Relaxed structures: P41212 MgAs4(100) on R3m BaTiO3(11-20)

1 cell of MgAs4(100) on 4 of BaTiO3(11-20), with [010] along [1-102]; the film is strained by +4.9% and +1.0% in the plane and −2.5% along its normal. The learned potential PET-MAD placed the film on the substrate, for up to three pairs of terminations. DFT then relaxed up to 6 Å on each side of the interface, with the rest of the substrate held and the rest of the film rigid, and the same atoms of each slab alone.

The interface (72 As, 28 Ba, 18 Mg, 84 O and 28 Ti atoms), relaxed in r2SCAN+rVV10:
230
Lattice="0.0153 5.6645 0 -16.0062 0 0 0 0 57.6" pbc="T T F"
O -14.031 4.232 6.584
O -10.03 4.232 6.584
O -6.028 4.232 6.584
O -2.026 4.232 6.584
Ba -12.009 5.642 7.616
Ba -8.007 5.642 7.616
Ba -4.006 5.642 7.616
Ba -0.004 5.642 7.616
O -12.046 2.667 7.759
O -8.044 2.667 7.759
O -4.043 2.667 7.759
O -0.041 2.667 7.759
Ti -14.002 3.031 7.839
Ti -10 3.031 7.839
Ti -5.999 3.031 7.839
Ti -1.997 3.031 7.839
O -14.049 1.244 9.1
O -10.047 1.244 9.1
O -6.046 1.244 9.1
O -2.044 1.244 9.1
O -14.036 4.158 9.251
O -10.034 4.158 9.251
O -6.033 4.158 9.251
O -2.031 4.158 9.251
Ti -13.948 0.079 10.558
Ti -9.947 0.079 10.558
Ti -5.945 0.079 10.558
Ti -1.943 0.079 10.558
Ba -12 2.823 10.614
Ba -7.999 2.823 10.614
Ba -3.997 2.823 10.614
Ba 0.005 2.823 10.614
O -12.066 5.612 10.561
O -8.064 5.612 10.561
O -4.062 5.612 10.561
O -0.061 5.612 10.561
O -14.045 1.338 11.979
O -10.043 1.338 11.979
O -6.042 1.338 11.979
O -2.04 1.338 11.979
O -14.037 4.17 12.014
O -10.036 4.17 12.014
O -6.034 4.17 12.014
O -2.033 4.17 12.014
O -12.065 2.771 13.41
O -8.064 2.771 13.41
O -4.062 2.771 13.41
O -0.06 2.771 13.41
Ti -13.959 2.886 13.41
Ti -9.958 2.886 13.41
Ti -5.956 2.886 13.41
Ti -1.955 2.886 13.41
Ba -11.992 5.661 13.41
Ba -7.99 5.661 13.41
Ba -3.989 5.661 13.41
Ba 0.013 5.661 13.41
O -14.045 1.338 14.841
O -10.043 1.338 14.841
O -6.042 1.338 14.841
O -2.04 1.338 14.841
O -14.037 4.17 14.806
O -10.036 4.17 14.806
O -6.034 4.17 14.806
O -2.033 4.17 14.806
Ti -13.967 0.054 16.237
Ti -9.966 0.054 16.237
Ti -5.964 0.054 16.237
Ti -1.962 0.054 16.237
Ba -12 2.829 16.237
Ba -7.998 2.829 16.237
Ba -3.997 2.829 16.237
Ba 0.005 2.829 16.237
O -12.057 5.604 16.237
O -8.056 5.604 16.237
O -4.054 5.604 16.237
O -0.053 5.604 16.237
O -14.045 1.338 17.633
O -10.043 1.338 17.633
O -6.042 1.338 17.633
O -2.04 1.338 17.633
O -14.037 4.17 17.668
O -10.036 4.17 17.668
O -6.034 4.17 17.668
O -2.033 4.17 17.668
O -12.065 2.771 19.064
O -8.064 2.771 19.064
O -4.062 2.771 19.064
O -0.06 2.771 19.064
Ti -13.959 2.886 19.064
Ti -9.958 2.886 19.064
Ti -5.956 2.886 19.064
Ti -1.955 2.886 19.064
Ba -11.992 5.661 19.064
Ba -7.99 5.661 19.064
Ba -3.989 5.661 19.064
Ba 0.013 5.661 19.064
O -14.046 4.148 20.432
O -10.046 4.157 20.439
O -6.03 4.168 20.424
O -10.055 1.338 20.523
O -6.031 1.336 20.499
O -2.026 1.345 20.546
O -2.02 4.171 20.471
O -14.053 1.336 20.581
Ba -4.007 2.792 21.835
Ti -5.933 0.024 21.884
Ti -1.92 0.037 21.894
Ti -9.98 0.055 21.918
Ba -15.972 2.796 21.862
Ba -11.998 2.808 21.867
Ba -8.008 2.802 21.854
O -12.07 5.591 21.907
O -8.082 5.593 21.895
O -4.039 5.586 21.902
O -0.073 5.594 21.928
Ti -13.926 0.069 22.002
O -14.045 4.093 23.196
O -10.044 4.132 23.229
O -6.015 4.111 23.162
O -6.043 1.225 23.307
O -2 4.144 23.294
O -10.08 1.239 23.37
O -2.029 1.239 23.434
O -14.05 1.19 23.498
Ti -1.976 2.868 24.527
O -4.032 2.669 24.582
Ti -5.934 2.899 24.567
Ti -13.964 3.015 24.626
Ti -10.031 2.954 24.612
Ba -8.017 0.024 24.708
O -8.049 2.633 24.67
O -12.026 2.73 24.738
O -0.079 2.704 24.744
Ba -4.066 5.578 24.862
Ba -0.052 5.597 25.186
Ba -11.894 5.634 25.293
O -6.167 4.095 25.825
O -9.774 4.125 25.926
O -14.031 4.228 25.88
O -2.245 4.072 26.027
Mg -8.042 3.176 26.744
As -5.953 1.419 27.12
As -2.227 2.921 27.489
As -9.973 1.547 27.618
As -6.935 5.191 28.255
As -4.37 2.326 28.671
As -1.342 4.565 28.998
Mg -11.253 3.3 29.149
As -13.331 5.087 29.441
As -8.564 0.845 29.493
As -5.415 4.18 29.865
As -0.04 2.749 29.991
As -9.363 4.488 30.539
Mg -3.313 0.035 30.705
As -12.205 1.204 30.681
As -14.565 4.179 31.35
Mg -7.357 2.857 31.378
As -1.366 1.686 31.769
As -5.378 1.166 32.218
As -10.697 5.608 32.197
As -13.439 2.297 32.478
As -2.639 3.553 32.694
As -9.391 1.832 32.899
As -6.613 4.993 33.275
Mg -15.416 0.626 33.397
Mg -11.385 3.455 33.956
As -4.163 2.164 34.089
As -1.363 4.661 34.459
As -8.142 0.714 34.674
As -13.39 5.138 34.862
As -5.374 4.013 35.136
As -0.135 2.763 35.326
As -9.391 4.485 35.536
As -12.169 1.318 35.903
Mg -3.381 0.021 36.034
Mg -7.395 2.858 36.591
As -14.62 4.153 36.727
As -1.41 1.655 37.091
As -10.641 5.602 37.31
As -5.396 1.177 37.495
As -13.406 2.301 37.768
As -2.639 3.553 37.962
As -9.391 1.832 38.166
As -6.613 4.993 38.542
Mg -15.416 0.626 38.664
Mg -11.385 3.455 39.223
As -4.163 2.164 39.355
As -1.363 4.661 39.726
As -8.142 0.714 39.941
As -13.39 5.138 40.129
As -5.374 4.013 40.403
As -0.135 2.763 40.593
As -9.391 4.485 40.803
As -12.169 1.318 41.17
Mg -3.381 0.021 41.301
Mg -7.395 2.858 41.858
As -14.62 4.153 41.994
As -1.41 1.655 42.358
As -10.641 5.602 42.578
As -5.396 1.177 42.762
As -13.406 2.301 43.035
As -2.639 3.553 43.229
As -9.391 1.832 43.433
As -6.613 4.993 43.809
Mg -15.416 0.626 43.931
Mg -11.385 3.455 44.49
As -4.163 2.164 44.623
As -1.363 4.661 44.993
As -8.142 0.714 45.208
As -13.39 5.138 45.396
As -0.108 2.769 45.747
As -5.385 4.001 45.651
As -9.398 4.505 46.117
As -12.218 1.337 46.466
Mg -3.388 5.645 46.569
Mg -7.369 2.912 47.159
As -14.593 4.048 47.219
As -1.465 1.702 47.41
As -10.708 5.611 47.886
As -5.326 1.269 48.034
As -13.421 2.252 48.366
As -2.379 3.687 48.494
Mg -15.556 0.488 48.711
As -9.226 1.673 48.759
As -6.418 5.015 49.124
As -4.014 2.336 49.803
As -8.423 0.017 50.194
As -0.916 4.487 50.268
Mg -3.161 5.608 50.718
As -5.263 4.017 51.028

The strained slab of P41212 MgAs4(100) alone (72 As and 18 Mg atoms), relaxed in r2SCAN+rVV10:
90
Lattice="0.0153 5.6645 0 -16.0062 0 0 0 0 38.4" pbc="T T F"
As -5.444 1.314 7.088
Mg -7.6 2.867 7.361
As -9.77 1.596 7.806
As -3.247 4.166 8.341
As -6.726 5.249 8.252
As -4.303 2.088 9.082
Mg -11.195 3.229 9.378
As -1.25 4.713 9.436
As -8.364 0.856 9.64
As -13.326 4.966 9.723
As -5.385 4.15 10.027
As -0.113 2.703 10.23
As -9.258 4.502 10.657
As -12.199 1.125 10.891
Mg -3.293 0.05 11.095
As -14.564 4.067 11.614
Mg -7.391 2.815 11.652
As -1.382 1.681 12.051
As -10.603 5.569 12.355
As -5.389 1.169 12.466
As -13.402 2.206 12.722
As -2.642 3.55 12.938
As -9.394 1.829 13.143
As -6.615 4.99 13.518
Mg -15.418 0.623 13.64
Mg -11.387 3.452 14.199
As -4.166 2.161 14.332
As -1.366 4.658 14.703
As -8.144 0.711 14.918
As -13.392 5.135 15.105
As -5.376 4.01 15.38
As -0.137 2.76 15.57
As -9.393 4.482 15.779
As -12.172 1.315 16.146
Mg -3.383 0.018 16.277
Mg -7.397 2.855 16.834
As -14.622 4.15 16.971
As -1.412 1.653 17.334
As -10.644 5.599 17.554
As -5.398 1.174 17.738
As -13.409 2.298 18.011
As -2.642 3.55 18.205
As -9.394 1.829 18.41
As -6.615 4.99 18.785
Mg -15.418 0.623 18.907
Mg -11.387 3.452 19.466
As -4.166 2.161 19.599
As -1.366 4.658 19.97
As -8.144 0.711 20.185
As -13.392 5.135 20.372
As -5.376 4.01 20.647
As -0.137 2.76 20.837
As -9.393 4.482 21.046
As -12.172 1.315 21.413
Mg -3.383 0.018 21.544
Mg -7.397 2.855 22.101
As -14.622 4.15 22.238
As -1.412 1.653 22.601
As -10.644 5.599 22.821
As -5.398 1.174 23.005
As -13.409 2.298 23.278
As -2.642 3.55 23.472
As -9.394 1.829 23.677
As -6.615 4.99 24.052
Mg -15.418 0.623 24.174
Mg -11.387 3.452 24.733
As -4.166 2.161 24.866
As -1.366 4.658 25.237
As -8.144 0.711 25.452
As -13.392 5.135 25.639
As -5.388 3.998 25.894
As -0.111 2.766 25.991
As -9.4 4.502 26.361
As -12.22 1.335 26.709
Mg -3.391 5.642 26.813
Mg -7.371 2.909 27.402
As -14.596 4.045 27.462
As -1.468 1.699 27.654
As -10.71 5.608 28.13
As -5.329 1.266 28.277
As -13.423 2.25 28.61
As -2.382 3.684 28.738
Mg -15.558 0.485 28.955
As -9.229 1.67 29.003
As -6.421 5.013 29.367
As -4.017 2.333 30.047
As -8.425 0.014 30.438
As -0.919 4.484 30.511
Mg -3.163 5.605 30.961
As -5.265 4.014 31.271

The interface (72 As, 28 Ba, 18 Mg, 84 O and 28 Ti atoms), relaxed in r2SCAN+rVV10:
230
Lattice="0.0153 5.6645 0 -16.0062 0 0 0 0 60.48" pbc="T T F"
O -14.031 4.232 7.536
O -10.03 4.232 7.536
O -6.028 4.232 7.536
O -2.026 4.232 7.536
Ba -12.009 5.642 8.568
Ba -8.007 5.642 8.568
Ba -4.006 5.642 8.568
Ba -0.004 5.642 8.568
O -12.046 2.667 8.711
O -8.044 2.667 8.711
O -4.043 2.667 8.711
O -0.041 2.667 8.711
Ti -14.002 3.031 8.791
Ti -10 3.031 8.791
Ti -5.999 3.031 8.791
Ti -1.997 3.031 8.791
O -14.049 1.244 10.052
O -10.047 1.244 10.052
O -6.046 1.244 10.052
O -2.044 1.244 10.052
O -14.036 4.158 10.203
O -10.034 4.158 10.203
O -6.033 4.158 10.203
O -2.031 4.158 10.203
Ti -13.948 0.079 11.51
Ti -9.947 0.079 11.51
Ti -5.945 0.079 11.51
Ti -1.943 0.079 11.51
O -12.066 5.612 11.513
O -8.064 5.612 11.513
O -4.062 5.612 11.513
O -0.061 5.612 11.513
Ba -12 2.823 11.566
Ba -7.999 2.823 11.566
Ba -3.997 2.823 11.566
Ba 0.005 2.823 11.566
O -14.045 1.338 12.931
O -10.043 1.338 12.931
O -6.042 1.338 12.931
O -2.04 1.338 12.931
O -14.037 4.17 12.966
O -10.036 4.17 12.966
O -6.034 4.17 12.966
O -2.033 4.17 12.966
O -12.065 2.771 14.362
O -8.064 2.771 14.362
O -4.062 2.771 14.362
O -0.06 2.771 14.362
Ti -13.959 2.886 14.362
Ti -9.958 2.886 14.362
Ti -5.956 2.886 14.362
Ti -1.955 2.886 14.362
Ba -11.992 5.661 14.362
Ba -7.99 5.661 14.362
Ba -3.989 5.661 14.362
Ba 0.013 5.661 14.362
O -14.045 1.338 15.793
O -10.043 1.338 15.793
O -6.042 1.338 15.793
O -2.04 1.338 15.793
O -14.037 4.17 15.758
O -10.036 4.17 15.758
O -6.034 4.17 15.758
O -2.033 4.17 15.758
Ti -13.967 0.054 17.189
Ti -9.966 0.054 17.189
Ti -5.964 0.054 17.189
Ti -1.962 0.054 17.189
Ba -12 2.829 17.189
Ba -7.998 2.829 17.189
Ba -3.997 2.829 17.189
Ba 0.005 2.829 17.189
O -12.057 5.604 17.189
O -8.056 5.604 17.189
O -4.054 5.604 17.189
O -0.053 5.604 17.189
O -14.045 1.338 18.585
O -10.043 1.338 18.585
O -6.042 1.338 18.585
O -2.04 1.338 18.585
O -14.037 4.17 18.62
O -10.036 4.17 18.62
O -6.034 4.17 18.62
O -2.033 4.17 18.62
O -12.065 2.771 20.016
O -8.064 2.771 20.016
O -4.062 2.771 20.016
O -0.06 2.771 20.016
Ti -13.959 2.886 20.016
Ti -9.958 2.886 20.016
Ti -5.956 2.886 20.016
Ti -1.955 2.886 20.016
Ba -11.992 5.661 20.016
Ba -7.99 5.661 20.016
Ba -3.989 5.661 20.016
Ba 0.013 5.661 20.016
O -14.037 4.161 21.393
O -10.026 4.158 21.387
O -6.04 4.157 21.389
O -2.034 4.16 21.396
O -14.041 1.339 21.476
O -10.04 1.344 21.5
O -6.04 1.339 21.497
O -2.044 1.335 21.465
Ti -1.97 0.035 22.837
Ba -11.987 2.803 22.816
Ba -8.005 2.809 22.805
Ba -4.014 2.801 22.81
Ba -0.001 2.799 22.816
O -12.05 5.582 22.828
Ti -13.909 0.053 22.855
Ti -9.957 0.073 22.904
Ti -5.942 0.067 22.895
O -8.064 5.614 22.9
O -4.057 5.576 22.851
O -0.072 5.59 22.856
O -14.01 4.137 24.166
O -10.016 4.117 24.158
O -6.057 4.124 24.161
O -2.04 4.116 24.191
O -13.989 1.242 24.316
O -2.056 1.237 24.29
O -10.086 1.206 24.387
O -6.001 1.21 24.373
Ti -13.969 2.962 25.538
Ba -0.051 0 25.633
O -15.964 2.593 25.648
O -8.029 2.658 25.649
O -4.029 2.698 25.64
Ti -2.108 2.886 25.557
Ti -10.011 3.023 25.584
Ti -6.044 3.012 25.578
O -12.036 2.731 25.686
Ba -8.004 5.629 25.826
Ba -3.935 5.582 25.941
Ba -12.08 5.618 26.087
O -10.005 4.24 26.829
O -6.008 4.21 26.838
O -1.813 4.023 26.873
O -14.25 4.143 26.86
Mg -15.982 3.153 27.646
As -1.968 1.42 28.281
As -13.764 1.662 28.623
As -0.621 5.293 29.162
As -12.565 3.612 29.529
Mg -3.557 2.326 30.164
As -14.996 0.843 30.5
As -1.715 4.055 30.913
As -5.779 3.55 31.118
As -11.232 2.368 31.179
As -13.736 4.614 31.448
As -9.717 4.004 31.691
As -3.019 0.191 31.81
As -6.946 1.632 32.12
Mg -15.707 2.942 32.354
Mg -11.785 0.087 32.927
As -4.567 4.431 33.061
As -1.687 1.312 33.489
As -8.467 2.966 33.55
As -13.733 1.786 33.82
As -5.762 0.674 34.057
As -0.455 5.043 34.283
As -9.725 1.1 34.488
As -12.488 3.604 34.864
Mg -3.7 2.306 34.985
Mg -7.716 5.141 35.544
As -14.953 0.768 35.677
As -1.731 3.935 36.048
As -10.975 2.218 36.263
As -5.711 3.459 36.451
As -13.727 4.584 36.725
As -2.975 0.169 36.915
As -9.71 4.111 37.124
As -6.947 1.614 37.492
Mg -15.735 2.911 37.623
Mg -11.721 0.074 38.18
As -4.481 4.443 38.316
As -1.7 1.276 38.68
As -8.459 2.994 38.899
As -13.72 1.755 39.084
As -5.71 0.631 39.357
As -0.455 5.043 39.55
As -9.725 1.1 39.755
As -12.488 3.604 40.131
Mg -3.7 2.306 40.253
Mg -7.716 5.141 40.812
As -14.953 0.768 40.944
As -1.731 3.935 41.315
As -10.975 2.218 41.53
As -5.711 3.459 41.718
As -13.727 4.584 41.992
As -2.975 0.169 42.182
As -9.71 4.111 42.392
As -6.947 1.614 42.759
Mg -15.735 2.911 42.89
Mg -11.721 0.074 43.447
As -4.481 4.443 43.583
As -1.7 1.276 43.947
As -8.459 2.994 44.166
As -13.72 1.755 44.351
As -5.71 0.631 44.624
As -0.455 5.043 44.818
As -9.725 1.1 45.022
As -12.488 3.604 45.398
Mg -3.7 2.306 45.52
Mg -7.716 5.141 46.079
As -14.953 0.768 46.212
As -1.731 3.935 46.582
As -10.975 2.218 46.797
As -5.711 3.459 46.985
As -13.723 4.603 47.246
As -2.969 0.171 47.469
As -9.744 4.136 47.585
As -6.905 1.553 47.975
Mg -15.698 2.97 48.181
Mg -11.76 0.093 48.726
As -4.48 4.432 48.888
As -1.587 1.165 49.188
As -8.452 2.953 49.257
As -13.684 1.808 49.615
As -5.742 0.599 49.898
As -0.306 5.048 49.953
As -9.739 1.173 50.206
As -12.443 3.652 50.602
Mg -7.926 5.038 50.893
As -14.95 0.733 51.426
As -10.742 2.476 52.012
As -13.675 4.591 52.482
Mg -11.294 5.655 52.827
As -9.253 4.08 52.971

The strained slab of P41212 MgAs4(100) alone (72 As and 18 Mg atoms), relaxed in r2SCAN+rVV10:
90
Lattice="0.0153 5.6645 0 -16.0062 0 0 0 0 38.4" pbc="T T F"
As -2.143 1.197 6.697
Mg -0.108 2.784 6.856
As -13.726 1.723 7.248
As -0.656 5.262 7.696
As -12.508 3.61 8.252
Mg -3.482 2.219 8.76
As -14.992 0.802 9.093
As -1.671 4.002 9.532
As -5.699 3.468 9.784
As -11.228 2.367 9.94
As -13.725 4.613 10.125
As -9.652 3.964 10.374
As -2.97 0.13 10.461
As -6.891 1.578 10.791
Mg -15.685 2.908 11.014
Mg -11.754 0.049 11.609
As -4.507 4.368 11.722
As -1.654 1.271 12.142
As -8.402 2.925 12.232
As -13.695 1.756 12.479
As -5.704 0.616 12.722
As -0.416 5.013 12.946
As -9.686 1.069 13.151
As -12.449 3.573 13.526
Mg -3.661 2.275 13.648
Mg -7.677 5.111 14.207
As -14.914 0.737 14.34
As -1.692 3.904 14.711
As -10.936 2.187 14.926
As -5.672 3.428 15.113
As -13.688 4.553 15.388
As -2.936 0.138 15.578
As -9.671 4.08 15.787
As -6.908 1.583 16.155
Mg -15.696 2.88 16.285
Mg -11.682 0.043 16.842
As -4.442 4.412 16.979
As -1.661 1.246 17.342
As -8.421 2.964 17.562
As -13.681 1.724 17.746
As -5.671 0.6 18.019
As -0.416 5.013 18.213
As -9.686 1.069 18.418
As -12.449 3.573 18.793
Mg -3.661 2.275 18.915
Mg -7.677 5.111 19.474
As -14.914 0.737 19.607
As -1.692 3.904 19.978
As -10.936 2.187 20.193
As -5.672 3.428 20.38
As -13.688 4.553 20.655
As -2.936 0.138 20.845
As -9.671 4.08 21.054
As -6.908 1.583 21.422
Mg -15.696 2.88 21.552
Mg -11.682 0.043 22.109
As -4.442 4.412 22.246
As -1.661 1.246 22.61
As -8.421 2.964 22.829
As -13.681 1.724 23.014
As -5.671 0.6 23.286
As -0.416 5.013 23.48
As -9.686 1.069 23.685
As -12.449 3.573 24.06
Mg -3.661 2.275 24.182
Mg -7.677 5.111 24.741
As -14.914 0.737 24.874
As -1.692 3.904 25.245
As -10.936 2.187 25.46
As -5.672 3.428 25.647
As -13.684 4.572 25.909
As -2.93 0.14 26.132
As -9.705 4.105 26.248
As -6.867 1.522 26.638
Mg -15.659 2.939 26.844
Mg -11.721 0.062 27.388
As -4.441 4.401 27.55
As -1.548 1.135 27.851
As -8.414 2.922 27.92
As -13.645 1.777 28.278
As -5.703 0.568 28.561
As -0.268 5.017 28.615
As -9.701 1.143 28.868
As -12.404 3.622 29.264
Mg -7.888 5.007 29.556
As -14.911 0.702 30.089
As -10.703 2.445 30.675
As -13.636 4.56 31.145
Mg -11.255 5.624 31.49
As -9.214 4.049 31.633
